Relaxed point defects in Y2Al5C5 (R3m)

Each is one defect in a periodic cell, named by the atoms that it adds and removes. Nearby atoms may have rearranged, and its site needn't be the most stable one. Unless it was free, the lattice is the bulk crystal's, which may come from another functional.

One interstitial He atom (Al15C15HeY6), relaxed in r2SCAN with the lattice free:
37
Lattice="10.3621 1.9903 -14.8343 15.5432 -0.9994 -14.8349 -20.7242 -1.9903 14.8343" pbc="T T T"
Al 17.261 -0.002 -21.193
C 15.533 0.997 -20.367
C 10.352 -0.002 -17.058
C 13.806 -0.002 -17.058
Al 12.079 0.994 -16.594
Al 10.352 -0.001 -14.913
Al 13.807 -0.002 -14.914
C 8.625 0.993 -14.457
Y 5.171 -0.996 -12.665
Y 8.626 -0.997 -12.672
Y 12.079 -0.997 -12.672
C 3.447 0.001 -10.968
C 6.896 0.001 -10.968
Al 5.171 1.036 -10.415
He 5.171 -0.993 -9.578
Al -0.01 -0.019 -8.592
Al 3.425 0.014 -8.589
Al 6.917 0.014 -8.589
C 1.72 0.997 -8.358
C 5.171 1.003 -8.358
Al -0.01 -1.989 -6.359
Al 3.444 -1.992 -6.359
C -1.737 -0.994 -5.532
C 1.717 -0.994 -5.532
Y -3.464 0.001 -4.081
Y -0.01 0.002 -4.08
Y 3.444 0.001 -4.081
C -3.464 -1.992 -2.224
Al -5.191 -0.996 -1.759
Al -1.737 -0.996 -1.759
Al -3.465 -1.993 -0.079
C -8.644 -0.997 0.377
C -5.191 -0.997 0.377
C -10.372 -1.984 3.869
Al -12.133 -1.011 4.419
Al -8.611 -1.011 4.419
C -12.102 -0.993 6.477
